Relaxed structures from a DFT study of Sn on Si's site next to interstitial H in Si (Fd-3m)

They can include metastable forms and reference structures, such as a clean host or a free molecule. Learned potentials proposed many of the starting structures, and made any amorphous part.

A periodic cell (HSi215Sn, net moment 1 μB), relaxed in HSE06:
217
Lattice="16.3327 0 0 0 0 16.3327 0 -16.3327 0" pbc="T T T"
Si 6.152 -10.216 0.648
Si 0.672 -4.736 0.648
Si 6.129 -15.656 0.674
Si 11.571 -15.65 0.679
Si 0.681 -15.648 0.682
Si 3.408 -12.938 0.672
Si 8.853 -12.933 0.678
Si 14.295 -12.926 0.684
Si 0.689 -10.199 0.686
Si 11.573 -10.207 0.682
Si 3.402 -7.486 0.674
Si 8.855 -7.484 0.672
Si 14.283 -7.481 0.672
Si 6.126 -4.763 0.677
Si 11.566 -4.76 0.674
Si 3.404 -2.034 0.672
Si 8.848 -2.041 0.678
Si 14.289 -2.035 0.678
Si 4.768 -14.3 2.036
Si 10.214 -14.29 2.041
Si 15.657 -14.284 2.046
Si 2.05 -11.578 2.033
Si 7.492 -11.574 2.037
Si 12.937 -11.564 2.046
Si 4.803 -8.854 1.994
Si 10.209 -8.847 2.039
Si 15.643 -8.838 2.033
Si 2.035 -6.085 1.994
Si 7.499 -6.12 2.031
Si 12.922 -6.121 2.036
Si 4.769 -3.39 2.031
Si 10.211 -3.399 2.037
Si 15.647 -3.397 2.037
Si 2.042 -0.68 2.039
Si 7.489 -0.678 2.037
Si 12.932 -0.675 2.041
Si 3.522 -10.281 3.33
Si 0.608 -7.366 3.33
Si 3.405 -15.655 3.4
Si 8.857 -15.657 3.4
Si 14.293 -15.648 3.403
Si 6.152 -12.963 3.394
Si 0.689 -12.924 3.411
Si 11.573 -12.928 3.403
Si 8.849 -10.211 3.399
Si 14.297 -10.199 3.411
Si 6.144 -7.499 3.372
Si 11.567 -7.484 3.4
Si 8.853 -4.757 3.4
Si 3.39 -4.745 3.372
Si 14.259 -4.736 3.394
Si 0.678 -2.04 3.399
Si 6.132 -2.036 3.4
Si 11.564 -2.031 3.4
Si 4.817 -6.072 4.677
Si 2.043 -14.297 4.765
Si 7.503 -14.308 4.765
Si 12.928 -14.293 4.765
Si 4.803 -11.617 4.757
Si 10.209 -11.571 4.763
Si 15.643 -11.578 4.772
Sn 2.106 -8.783 4.828
Si 7.491 -8.849 4.761
Si 12.924 -8.845 4.765
Si 10.207 -6.124 4.761
Si 15.604 -6.085 4.757
Si 2.04 -3.398 4.761
Si 7.512 -3.376 4.76
Si 12.913 -3.386 4.765
Si 4.765 -0.682 4.761
Si 10.217 -0.672 4.764
Si 15.65 -0.68 4.763
Si 0.678 -15.655 6.126
Si 6.126 -15.656 6.124
Si 11.571 -15.65 6.127
Si 3.402 -12.937 6.124
Si 8.855 -12.938 6.126
Si 14.283 -12.938 6.13
Si 6.144 -10.238 6.112
Si 11.567 -10.21 6.126
Si 8.85 -7.487 6.124
Si 14.284 -7.486 6.124
Si 11.565 -4.762 6.124
Si 0.651 -4.745 6.112
Si 6.148 -4.741 6.093
Si 3.402 -2.039 6.124
Si 8.862 -2.026 6.125
Si 14.283 -2.034 6.126
Si 0.608 -10.281 6.244
Si 3.734 -7.154 6.456
H 4.639 -6.25 7.361
Si 4.765 -14.295 7.487
Si 10.208 -14.298 7.489
Si 15.647 -14.3 7.49
Si 2.035 -11.617 7.525
Si 7.499 -11.58 7.491
Si 12.922 -11.575 7.49
Si 4.817 -8.934 7.539
Si 15.604 -8.854 7.525
Si 10.207 -8.849 7.487
Si 1.954 -6.072 7.539
Si 7.47 -6.138 7.473
Si 12.926 -6.124 7.487
Si 4.751 -3.419 7.473
Si 10.202 -3.406 7.486
Si 15.641 -3.39 7.491
Si 2.039 -0.682 7.487
Si 7.483 -0.687 7.486
Si 12.923 -0.68 7.489
Si 3.402 -15.656 8.848
Si 8.843 -15.658 8.847
Si 6.126 -12.934 8.848
Si 11.565 -7.486 8.848
Si 8.834 -4.773 8.837
Si 14.287 -4.763 8.848
Si 6.115 -2.055 8.837
Si 11.564 -2.046 8.847
Si 14.284 -15.656 8.851
Si 0.672 -12.963 8.874
Si 11.566 -12.937 8.851
Si 3.39 -10.238 8.866
Si 8.852 -10.211 8.854
Si 14.259 -10.217 8.874
Si 0.65 -7.499 8.866
Si 6.147 -7.518 8.869
Si 3.371 -4.741 8.869
Si 0.678 -2.036 8.854
Si 2.043 -14.308 10.225
Si 7.487 -14.294 10.209
Si 12.929 -14.293 10.212
Si 4.769 -11.58 10.221
Si 10.211 -11.573 10.211
Si 15.647 -11.574 10.214
Si 7.512 -8.85 10.234
Si 2.039 -8.849 10.213
Si 12.913 -8.845 10.225
Si 4.751 -6.138 10.192
Si 10.202 -6.124 10.204
Si 15.641 -6.12 10.221
Si 2.039 -3.377 10.234
Si 7.479 -3.41 10.201
Si 12.927 -3.402 10.209
Si 4.764 -0.687 10.204
Si 10.205 -0.684 10.208
Si 15.648 -0.678 10.211
Si 0.678 -15.657 11.579
Si 6.125 -15.658 11.565
Si 11.566 -15.655 11.569
Si 3.404 -12.938 11.577
Si 8.848 -12.933 11.57
Si 14.289 -12.933 11.575
Si 0.677 -10.211 11.571
Si 6.132 -10.211 11.574
Si 11.564 -10.211 11.579
Si 3.402 -7.487 11.572
Si 8.862 -7.486 11.584
Si 14.283 -7.485 11.577
Si 0.678 -4.757 11.574
Si 6.115 -4.773 11.556
Si 11.564 -4.763 11.565
Si 3.403 -2.027 11.584
Si 8.841 -2.047 11.563
Si 14.289 -2.041 11.57
Si 4.767 -14.298 12.93
Si 10.209 -14.293 12.931
Si 15.652 -14.29 12.935
Si 2.041 -11.571 12.931
Si 7.489 -11.573 12.933
Si 12.931 -11.57 12.935
Si 4.765 -8.849 12.929
Si 10.217 -8.847 12.939
Si 15.65 -8.847 12.931
Si 2.039 -6.124 12.929
Si 7.482 -6.124 12.924
Si 12.923 -6.121 12.93
Si 4.764 -3.406 12.924
Si 10.205 -3.403 12.926
Si 15.648 -3.399 12.933
Si 2.042 -0.672 12.939
Si 7.486 -0.684 12.926
Si 12.929 -0.68 12.931
Si 3.405 -15.65 14.293
Si 8.847 -15.655 14.288
Si 14.29 -15.651 14.293
Si 0.681 -12.928 14.295
Si 6.129 -12.937 14.288
Si 11.571 -12.932 14.293
Si 3.404 -10.21 14.289
Si 8.857 -10.211 14.286
Si 14.293 -10.207 14.295
Si 0.678 -7.484 14.289
Si 6.126 -7.486 14.287
Si 11.571 -7.484 14.293
Si 3.402 -4.762 14.287
Si 8.843 -4.763 14.286
Si 14.284 -4.76 14.288
Si 0.678 -2.031 14.286
Si 6.125 -2.046 14.286
Si 11.566 -2.041 14.288
Si 4.768 -11.575 15.644
Si 2.043 -8.845 15.646
Si 7.503 -8.845 15.635
Si 4.765 -6.124 15.648
Si 10.208 -6.121 15.645
Si 15.646 -6.121 15.644
Si 2.044 -3.386 15.635
Si 7.487 -3.402 15.649
Si 4.767 -0.68 15.645
Si 2.043 -14.293 15.65
Si 7.49 -14.293 15.651
Si 12.933 -14.288 15.655
Si 10.213 -11.57 15.653
Si 15.657 -11.564 15.659
Si 12.928 -8.845 15.65
Si 12.929 -3.399 15.651
Si 10.209 -0.68 15.651
Si 15.652 -0.675 15.653

A periodic cell (HSi215Sn, charge +1), relaxed in HSE06:
217
Lattice="16.3327 0 0 0 0 16.3327 0 -16.3327 0" pbc="T T T"
Si 11.566 -15.651 0.684
Si 0.683 -15.648 0.685
Si 6.133 -15.648 0.687
Si 3.407 -12.925 0.684
Si 8.846 -12.928 0.681
Si 14.29 -12.927 0.685
Si 0.684 -10.194 0.696
Si 6.126 -10.208 0.681
Si 11.566 -10.209 0.682
Si 3.406 -7.489 0.678
Si 8.846 -7.487 0.681
Si 14.287 -7.495 0.693
Si 0.681 -4.769 0.684
Si 6.126 -4.768 0.678
Si 11.566 -4.767 0.685
Si 3.407 -2.043 0.682
Si 8.843 -2.046 0.685
Si 14.288 -2.044 0.685
Si 4.767 -14.286 2.041
Si 10.207 -14.288 2.042
Si 15.652 -14.288 2.042
Si 2.044 -11.567 2.044
Si 7.486 -11.568 2.041
Si 12.927 -11.568 2.042
Si 4.765 -8.848 2.041
Si 10.207 -8.847 2.042
Si 15.651 -8.845 2.049
Si 2.045 -6.131 2.038
Si 7.486 -6.127 2.041
Si 12.928 -6.126 2.044
Si 4.768 -3.407 2.038
Si 10.207 -3.405 2.042
Si 15.652 -3.406 2.041
Si 2.046 -0.68 2.039
Si 7.494 -0.679 2.033
Si 12.927 -0.681 2.042
Si 3.408 -15.651 3.396
Si 8.84 -15.648 3.395
Si 14.288 -15.649 3.397
Si 0.682 -12.928 3.401
Si 6.125 -12.927 3.403
Si 11.566 -12.927 3.402
Si 3.405 -10.208 3.404
Si 8.847 -10.208 3.402
Si 14.289 -10.204 3.398
Si 0.685 -7.491 3.399
Si 6.127 -7.488 3.401
Si 11.568 -7.487 3.403
Si 3.409 -4.773 3.393
Si 8.849 -4.768 3.402
Si 14.29 -4.764 3.401
Si 0.685 -2.045 3.395
Si 6.147 -2.048 3.38
Si 11.565 -2.041 3.4
Si 15.649 -6.14 4.748
Si 2.049 -3.41 4.746
Si 4.806 -0.674 4.721
Si 10.191 -0.681 4.747
Si 15.654 -0.681 4.748
Si 2.046 -14.29 4.76
Si 7.487 -14.286 4.76
Si 12.928 -14.29 4.758
Si 4.764 -11.568 4.763
Si 10.207 -11.567 4.763
Si 15.654 -11.556 4.75
Si 2.043 -8.848 4.763
Si 7.486 -8.848 4.762
Si 12.928 -8.847 4.761
Si 4.766 -6.129 4.761
Si 10.208 -6.127 4.763
Si 7.49 -3.407 4.759
Si 12.925 -3.404 4.761
Si 0.683 -15.663 6.111
Si 6.132 -15.651 6.12
Si 11.54 -15.646 6.097
Si 3.403 -12.931 6.124
Si 8.843 -12.925 6.121
Si 14.291 -12.911 6.101
Si 0.681 -10.207 6.123
Si 6.124 -10.208 6.123
Si 11.568 -10.206 6.121
Si 3.406 -7.489 6.121
Si 8.85 -7.489 6.122
Si 14.291 -7.49 6.122
Si 0.689 -4.792 6.095
Si 6.134 -4.774 6.118
Si 11.568 -4.765 6.124
Si 3.476 -2.062 6.051
Si 8.845 -2.043 6.121
Si 14.287 -2.028 6.109
Si 15.622 -3.452 7.431
Si 2.148 -0.682 7.379
Si 12.88 -0.688 7.448
Si 4.768 -14.29 7.482
Si 10.198 -14.286 7.483
Si 15.667 -14.257 7.451
Si 2.044 -11.567 7.483
Si 7.483 -11.566 7.483
Si 12.929 -11.564 7.482
Si 4.764 -8.848 7.484
Si 10.207 -8.849 7.483
Si 15.652 -8.849 7.483
Si 2.044 -6.133 7.484
Si 7.49 -6.131 7.483
Si 12.926 -6.131 7.481
Si 4.781 -3.41 7.478
Si 10.202 -3.407 7.483
Si 7.488 -0.68 7.482
Si 0.933 -2.269 8.595
Si 14.126 -15.492 8.706
Si 3.417 -15.662 8.844
Si 8.842 -15.648 8.845
Si 0.678 -12.918 8.85
Si 6.126 -12.928 8.846
Si 11.52 -12.881 8.84
Si 3.405 -10.207 8.846
Si 8.831 -10.194 8.843
Si 14.288 -10.205 8.845
Si 0.683 -7.493 8.845
Si 6.129 -7.491 8.843
Si 11.565 -7.49 8.847
Si 3.433 -4.792 8.838
Si 8.844 -4.769 8.846
Si 6.133 -2.045 8.843
Si 11.551 -2.04 8.849
Si 14.289 -4.782 8.853
H 0.255 -1.08 9.277
Si 2.076 -14.257 10.193
Si 7.485 -14.288 10.208
Si 12.859 -14.22 10.212
Si 4.777 -11.556 10.206
Si 15.65 -11.559 10.21
Si 10.178 -11.539 10.213
Si 2.044 -8.849 10.208
Si 7.478 -8.845 10.209
Si 12.926 -8.848 10.208
Si 4.78 -6.14 10.211
Si 10.187 -6.146 10.206
Si 15.652 -6.14 10.209
Si 2.097 -3.453 10.238
Si 12.873 -3.456 10.192
Si 7.487 -3.406 10.208
Si 4.78 -0.681 10.206
Si 10.195 -0.679 10.209
Sn 15.365 -0.425 10.494
Si 11.557 -15.653 11.568
Si 6.13 -15.649 11.572
Si 3.427 -12.911 11.569
Si 8.843 -12.927 11.571
Si 14.289 -12.915 11.571
Si 0.682 -10.205 11.572
Si 6.129 -10.204 11.572
Si 11.563 -10.202 11.572
Si 3.405 -7.49 11.569
Si 8.835 -7.495 11.573
Si 14.287 -7.493 11.573
Si 0.675 -4.782 11.572
Si 6.126 -4.764 11.57
Si 11.536 -4.799 11.574
Si 3.419 -2.029 11.573
Si 8.842 -2.044 11.572
Si 0.821 -15.493 11.734
Si 14.136 -2.226 11.724
Si 4.769 -14.29 12.932
Si 10.204 -14.288 12.934
Si 2.045 -11.564 12.931
Si 7.485 -11.568 12.933
Si 12.925 -11.562 12.936
Si 4.766 -8.847 12.932
Si 10.203 -8.846 12.935
Si 15.652 -8.848 12.934
Si 2.046 -6.131 12.934
Si 7.483 -6.126 12.933
Si 12.926 -6.134 12.934
Si 4.767 -3.404 12.935
Si 10.2 -3.407 12.932
Si 7.486 -0.681 12.933
Si 15.647 -14.221 13.001
Si 15.668 -3.456 12.987
Si 2.08 -0.688 12.98
Si 12.878 -0.682 12.982
Si 8.843 -15.651 14.294
Si 14.292 -15.653 14.303
Si 3.43 -15.646 14.321
Si 0.688 -12.881 14.34
Si 6.126 -12.927 14.294
Si 11.567 -12.929 14.293
Si 3.406 -10.206 14.292
Si 8.846 -10.209 14.294
Si 14.288 -10.202 14.297
Si 0.681 -7.49 14.295
Si 6.125 -7.487 14.292
Si 11.564 -7.488 14.297
Si 3.403 -4.765 14.292
Si 8.843 -4.767 14.294
Si 14.286 -4.799 14.324
Si 11.533 -2.05 14.327
Si 0.679 -2.04 14.309
Si 6.127 -2.041 14.295
Si 2.045 -14.286 15.662
Si 7.486 -14.288 15.653
Si 12.926 -14.288 15.656
Si 4.765 -11.567 15.653
Si 10.206 -11.568 15.654
Si 15.647 -11.54 15.682
Si 2.044 -8.849 15.653
Si 7.485 -8.847 15.653
Si 12.925 -8.846 15.657
Si 4.765 -6.127 15.652
Si 10.206 -6.125 15.655
Si 15.654 -6.146 15.673
Si 2.045 -3.407 15.658
Si 7.485 -3.405 15.653
Si 12.928 -3.407 15.66
Si 4.78 -0.681 15.669
Si 10.19 -0.676 15.67
Si 15.651 -0.679 15.665

A periodic cell (HSi215Sn, charge -1), relaxed in HSE06:
217
Lattice="16.3327 0 0 0 0 16.3327 0 -16.3327 0" pbc="T T T"
Si 6.059 -15.59 0.618
Si 8.91 -2.108 0.618
Si 0.683 -15.653 0.681
Si 11.564 -15.656 0.684
Si 3.385 -12.907 0.678
Si 8.844 -12.935 0.684
Si 14.29 -12.931 0.681
Si 0.674 -10.203 0.679
Si 6.124 -10.207 0.68
Si 11.569 -10.209 0.681
Si 3.398 -7.486 0.681
Si 8.846 -7.484 0.681
Si 14.296 -7.492 0.679
Si 0.681 -4.769 0.681
Si 6.134 -4.769 0.66
Si 11.592 -4.782 0.678
Si 3.398 -2.033 0.66
Si 14.292 -2.043 0.68
Si 4.742 -14.262 2.025
Si 15.652 -14.291 2.041
Si 2.029 -11.557 2.042
Si 7.486 -11.568 2.042
Si 12.938 -11.562 2.043
Si 15.646 -8.853 2.042
Si 4.763 -8.846 2.04
Si 10.208 -8.847 2.041
Si 2.023 -6.144 2.048
Si 7.484 -6.124 2.044
Si 12.943 -6.138 2.042
Si 4.706 -3.461 1.985
Si 10.237 -3.425 2.025
Si 15.653 -3.404 2.04
Si 2.043 -0.683 2.044
Si 12.932 -0.681 2.042
Si 10.224 -14.276 2.051
Sn 7.35 -0.817 2.178
Si 14.292 -15.651 3.404
Si 3.398 -15.632 3.394
Si 0.675 -12.925 3.404
Si 6.127 -12.933 3.401
Si 11.583 -12.917 3.401
Si 3.402 -10.206 3.403
Si 8.848 -10.207 3.404
Si 14.292 -10.207 3.404
Si 0.668 -7.499 3.401
Si 6.122 -7.488 3.406
Si 11.574 -7.492 3.404
Si 3.381 -4.785 3.398
Si 8.867 -4.769 3.394
Si 14.293 -4.765 3.403
Si 0.679 -2.045 3.406
Si 11.567 -2.04 3.401
Si 8.91 -15.59 3.468
Si 5.79 -2.376 3.737
H 4.845 -3.322 4.683
Si 2.035 -14.287 4.762
Si 7.502 -14.262 4.786
Si 12.934 -14.287 4.765
Si 4.766 -11.57 4.762
Si 10.213 -11.565 4.765
Si 15.651 -11.566 4.766
Si 2.04 -8.846 4.765
Si 7.488 -8.846 4.765
Si 12.934 -8.849 4.766
Si 4.765 -6.123 4.763
Si 10.213 -6.132 4.762
Si 15.653 -6.126 4.765
Si 7.542 -3.461 4.822
Si 2.044 -3.402 4.763
Si 12.93 -3.401 4.762
Si 10.237 -0.664 4.786
Si 15.653 -0.679 4.765
Si 4.706 -0.624 4.822
Si 0.681 -15.653 6.13
Si 6.134 -15.632 6.13
Si 11.592 -15.65 6.143
Si 3.404 -12.931 6.124
Si 8.85 -12.907 6.143
Si 14.293 -12.927 6.127
Si 0.682 -10.208 6.125
Si 6.125 -10.206 6.126
Si 11.572 -10.207 6.127
Si 3.407 -7.486 6.121
Si 8.847 -7.486 6.13
Si 14.292 -7.485 6.125
Si 0.68 -4.76 6.121
Si 6.129 -4.785 6.146
Si 11.568 -4.763 6.124
Si 3.381 -2.037 6.146
Si 8.867 -2.033 6.13
Si 14.293 -2.042 6.126
Si 4.765 -14.286 7.493
Si 10.21 -14.289 7.488
Si 15.652 -14.29 7.485
Si 2.042 -11.57 7.485
Si 7.486 -11.557 7.499
Si 12.931 -11.569 7.487
Si 4.763 -8.846 7.487
Si 10.21 -8.847 7.485
Si 15.654 -8.845 7.486
Si 2.046 -6.12 7.481
Si 7.479 -6.144 7.504
Si 12.93 -6.124 7.485
Si 4.765 -3.402 7.484
Si 10.213 -3.401 7.493
Si 15.653 -3.404 7.487
Si 2.023 -0.687 7.504
Si 7.484 -0.683 7.485
Si 12.943 -0.681 7.499
Si 3.398 -15.653 8.847
Si 8.846 -15.653 8.845
Si 0.681 -12.93 8.846
Si 11.57 -12.93 8.849
Si 3.402 -10.208 8.846
Si 14.292 -10.207 8.847
Si 0.685 -7.482 8.843
Si 11.569 -7.485 8.846
Si 3.407 -4.76 8.847
Si 8.847 -4.769 8.847
Si 14.292 -4.764 8.846
Si 6.122 -2.045 8.849
Si 14.296 -15.651 8.853
Si 6.123 -12.925 8.853
Si 8.849 -10.203 8.853
Si 6.127 -7.499 8.86
Si 0.668 -2.04 8.86
Si 11.574 -2.043 8.853
Si 2.042 -14.29 10.208
Si 7.486 -14.291 10.208
Si 12.93 -14.291 10.21
Si 4.762 -11.566 10.21
Si 10.209 -11.57 10.21
Si 15.652 -11.569 10.208
Si 7.486 -8.853 10.214
Si 2.042 -8.845 10.206
Si 12.93 -8.847 10.208
Si 4.763 -6.126 10.207
Si 10.21 -6.125 10.208
Si 15.654 -6.125 10.206
Si 2.04 -3.404 10.207
Si 7.488 -3.404 10.207
Si 12.934 -3.405 10.21
Si 4.763 -0.679 10.207
Si 10.208 -0.68 10.208
Si 15.646 -0.681 10.214
Si 0.674 -15.651 11.564
Si 6.124 -15.651 11.568
Si 11.569 -15.652 11.57
Si 3.401 -12.927 11.568
Si 8.847 -12.931 11.57
Si 14.29 -12.93 11.57
Si 0.681 -10.207 11.568
Si 6.124 -10.207 11.568
Si 11.57 -10.209 11.57
Si 3.402 -7.485 11.569
Si 8.849 -7.492 11.564
Si 14.292 -7.486 11.568
Si 0.682 -4.764 11.569
Si 6.125 -4.765 11.567
Si 11.572 -4.766 11.568
Si 3.402 -2.042 11.567
Si 8.848 -2.043 11.568
Si 14.292 -2.043 11.568
Si 4.762 -14.287 12.926
Si 10.205 -14.295 12.934
Si 15.651 -14.291 12.931
Si 2.041 -11.569 12.93
Si 7.485 -11.562 12.922
Si 12.929 -11.571 12.931
Si 4.762 -8.849 12.927
Si 10.209 -8.849 12.931
Si 15.652 -8.847 12.93
Si 2.042 -6.124 12.931
Si 7.486 -6.138 12.918
Si 12.931 -6.126 12.93
Si 4.766 -3.401 12.931
Si 10.213 -3.404 12.926
Si 15.651 -3.405 12.927
Si 2.029 -0.681 12.918
Si 7.485 -0.681 12.929
Si 12.938 -0.682 12.922
Si 8.844 -15.656 14.296
Si 14.29 -15.652 14.292
Si 3.385 -15.65 14.268
Si 0.678 -12.93 14.29
Si 6.127 -12.917 14.278
Si 11.567 -12.932 14.293
Si 3.401 -10.207 14.288
Si 8.847 -10.209 14.292
Si 14.29 -10.209 14.291
Si 0.681 -7.485 14.291
Si 6.123 -7.492 14.286
Si 11.57 -7.488 14.29
Si 3.404 -4.763 14.292
Si 8.85 -4.782 14.268
Si 14.293 -4.766 14.288
Si 0.675 -2.043 14.286
Si 6.127 -2.04 14.294
Si 11.583 -2.04 14.278
Si 7.476 -14.276 15.637
Si 4.762 -11.565 15.648
Si 4.765 -6.132 15.647
Si 2.035 -3.401 15.647
Si 7.502 -3.425 15.623
Si 12.934 -3.404 15.648
Si 4.742 -0.664 15.623
Si 10.224 -0.69 15.637
Si 2.04 -14.289 15.65
Si 12.926 -14.295 15.655
Si 10.205 -11.573 15.655
Si 15.651 -11.57 15.652
Si 2.042 -8.847 15.651
Si 7.486 -8.847 15.652
Si 12.93 -8.849 15.652
Si 10.21 -6.127 15.65
Si 15.652 -6.125 15.651
Si 15.652 -0.68 15.652

A periodic cell (HSi215Sn, net moment 1 μB), relaxed in HSE06:
217
Lattice="16.3327 0 0 0 0 16.3327 0 -16.3327 0" pbc="T T T"
Si 0.683 -15.648 0.681
Si 6.134 -15.648 0.686
Si 11.567 -15.649 0.682
Si 3.406 -12.927 0.682
Si 8.849 -12.928 0.678
Si 14.29 -12.926 0.682
Si 0.684 -10.192 0.694
Si 6.127 -10.207 0.679
Si 11.569 -10.208 0.678
Si 3.407 -7.486 0.676
Si 8.849 -7.486 0.679
Si 14.289 -7.492 0.686
Si 0.683 -4.765 0.679
Si 6.127 -4.765 0.676
Si 11.569 -4.765 0.682
Si 3.407 -2.041 0.679
Si 8.834 -2.043 0.694
Si 14.29 -2.042 0.681
Si 4.767 -14.287 2.04
Si 10.208 -14.287 2.041
Si 15.653 -14.288 2.039
Si 2.044 -11.567 2.041
Si 7.488 -11.568 2.04
Si 12.928 -11.567 2.041
Si 4.766 -8.847 2.039
Si 10.209 -8.846 2.04
Si 15.652 -8.844 2.043
Si 2.046 -6.127 2.036
Si 7.488 -6.125 2.039
Si 12.929 -6.126 2.04
Si 4.768 -3.404 2.036
Si 10.209 -3.403 2.041
Si 15.653 -3.404 2.037
Si 2.046 -0.679 2.037
Si 7.485 -0.678 2.042
Si 12.929 -0.679 2.039
Si 3.408 -15.652 3.397
Si 8.841 -15.648 3.394
Si 14.29 -15.649 3.398
Si 0.682 -12.927 3.4
Si 6.127 -12.929 3.401
Si 11.568 -12.926 3.402
Si 3.406 -10.21 3.4
Si 8.849 -10.207 3.4
Si 14.289 -10.2 3.394
Si 0.687 -7.495 3.391
Si 6.128 -7.487 3.399
Si 11.57 -7.485 3.401
Si 3.41 -4.768 3.393
Si 8.851 -4.765 3.4
Si 14.293 -4.766 3.397
Si 0.686 -2.044 3.394
Si 6.137 -2.045 3.39
Si 11.569 -2.04 3.4
Si 15.653 -11.552 4.747
Si 15.652 -6.148 4.738
Si 2.05 -3.408 4.749
Si 4.79 -0.678 4.737
Si 10.193 -0.679 4.747
Si 2.046 -14.29 4.758
Si 7.487 -14.287 4.76
Si 12.93 -14.289 4.76
Si 4.766 -11.57 4.762
Si 10.208 -11.567 4.763
Si 2.046 -8.85 4.759
Si 7.488 -8.847 4.761
Si 12.929 -8.846 4.76
Si 4.768 -6.126 4.76
Si 10.211 -6.124 4.762
Si 7.491 -3.404 4.759
Si 12.932 -3.404 4.758
Si 15.655 -0.681 4.75
Si 0.681 -15.657 6.111
Si 6.131 -15.652 6.12
Si 11.544 -15.649 6.099
Si 3.404 -12.931 6.123
Si 8.846 -12.927 6.121
Si 14.29 -12.903 6.099
Si 0.683 -10.207 6.121
Si 6.127 -10.21 6.121
Si 11.569 -10.204 6.121
Si 3.41 -7.493 6.118
Si 8.851 -7.486 6.121
Si 14.293 -7.489 6.12
Si 0.692 -4.806 6.08
Si 6.134 -4.768 6.118
Si 11.573 -4.763 6.123
Si 3.447 -2.051 6.08
Si 8.848 -2.041 6.121
Si 14.298 -2.04 6.111
Si 15.667 -14.25 7.439
Si 15.646 -3.471 7.415
Si 2.112 -0.672 7.415
Si 12.892 -0.693 7.439
Si 4.769 -14.29 7.482
Si 10.203 -14.285 7.483
Si 2.044 -11.568 7.483
Si 7.487 -11.567 7.483
Si 12.926 -11.561 7.483
Si 4.768 -8.85 7.482
Si 10.208 -8.845 7.483
Si 15.654 -8.849 7.482
Si 2.05 -6.137 7.478
Si 7.491 -6.127 7.482
Si 12.932 -6.128 7.482
Si 4.778 -3.408 7.478
Si 10.209 -3.403 7.483
Si 7.49 -0.68 7.482
Si 0.914 -2.273 8.613
Si 14.13 -15.489 8.683
Si 3.417 -15.657 8.846
Si 8.846 -15.649 8.844
Si 0.678 -12.919 8.849
Si 6.128 -12.927 8.846
Si 11.518 -12.877 8.843
Si 3.407 -10.207 8.845
Si 8.834 -10.192 8.843
Si 14.29 -10.205 8.844
Si 0.686 -7.492 8.842
Si 6.137 -7.495 8.841
Si 11.569 -7.486 8.846
Si 3.447 -4.806 8.835
Si 8.848 -4.765 8.845
Si 14.298 -4.775 8.846
Si 6.133 -2.044 8.842
Si 11.561 -2.037 8.849
H 0.044 -1.4 9.485
Si 7.488 -14.288 10.207
Si 2.088 -14.25 10.194
Si 12.87 -14.228 10.199
Si 4.781 -11.552 10.207
Si 15.649 -11.559 10.211
Si 10.177 -11.536 10.212
Si 2.046 -8.849 10.207
Si 7.485 -8.844 10.208
Si 12.929 -8.847 10.207
Si 4.79 -6.148 10.208
Si 10.193 -6.14 10.207
Si 15.655 -6.136 10.205
Si 2.112 -3.471 10.214
Si 7.49 -3.404 10.207
Si 12.891 -3.447 10.194
Si 4.777 -0.681 10.205
Si 10.201 -0.675 10.211
Sn 15.259 -0.285 10.601
Si 11.57 -15.653 11.565
Si 6.13 -15.649 11.57
Si 3.429 -12.903 11.57
Si 8.845 -12.926 11.57
Si 14.295 -12.929 11.565
Si 0.683 -10.205 11.57
Si 6.134 -10.2 11.571
Si 11.567 -10.204 11.57
Si 3.408 -7.489 11.567
Si 8.841 -7.493 11.571
Si 14.29 -7.489 11.57
Si 0.681 -4.775 11.562
Si 6.131 -4.766 11.567
Si 11.544 -4.787 11.57
Si 3.417 -2.04 11.562
Si 8.846 -2.042 11.57
Si 0.844 -15.488 11.73
Si 14.13 -2.203 11.73
Si 4.768 -14.289 12.93
Si 10.208 -14.292 12.927
Si 2.045 -11.561 12.934
Si 7.487 -11.567 12.932
Si 12.933 -11.566 12.927
Si 4.767 -8.846 12.931
Si 10.208 -8.846 12.932
Si 15.653 -8.847 12.931
Si 2.046 -6.127 12.929
Si 7.488 -6.126 12.931
Si 12.93 -6.126 12.93
Si 4.769 -3.404 12.928
Si 10.202 -3.403 12.934
Si 7.488 -0.679 12.931
Si 15.661 -14.228 12.99
Si 15.667 -3.447 12.969
Si 2.088 -0.692 12.968
Si 12.87 -0.687 12.99
Si 14.295 -15.653 14.29
Si 3.429 -15.649 14.316
Si 8.845 -15.649 14.293
Si 0.684 -12.877 14.342
Si 6.126 -12.926 14.292
Si 11.573 -12.931 14.288
Si 3.406 -10.204 14.292
Si 8.849 -10.208 14.291
Si 14.29 -10.204 14.293
Si 0.682 -7.486 14.292
Si 6.127 -7.485 14.29
Si 11.568 -7.485 14.292
Si 3.404 -4.762 14.288
Si 8.846 -4.765 14.291
Si 14.29 -4.787 14.316
Si 0.678 -2.036 14.299
Si 6.128 -2.04 14.291
Si 11.519 -2.043 14.341
Si 10.211 -11.57 15.649
Si 4.766 -6.124 15.649
Si 2.045 -14.285 15.658
Si 7.487 -14.287 15.652
Si 12.933 -14.292 15.653
Si 4.764 -11.567 15.652
Si 15.648 -11.536 15.683
Si 2.044 -8.845 15.652
Si 7.488 -8.846 15.651
Si 12.928 -8.845 15.652
Si 10.208 -6.123 15.652
Si 15.653 -6.139 15.667
Si 2.044 -3.403 15.651
Si 7.486 -3.403 15.652
Si 12.926 -3.403 15.658
Si 4.781 -0.679 15.667
Si 10.177 -0.674 15.683
Si 15.649 -0.675 15.659
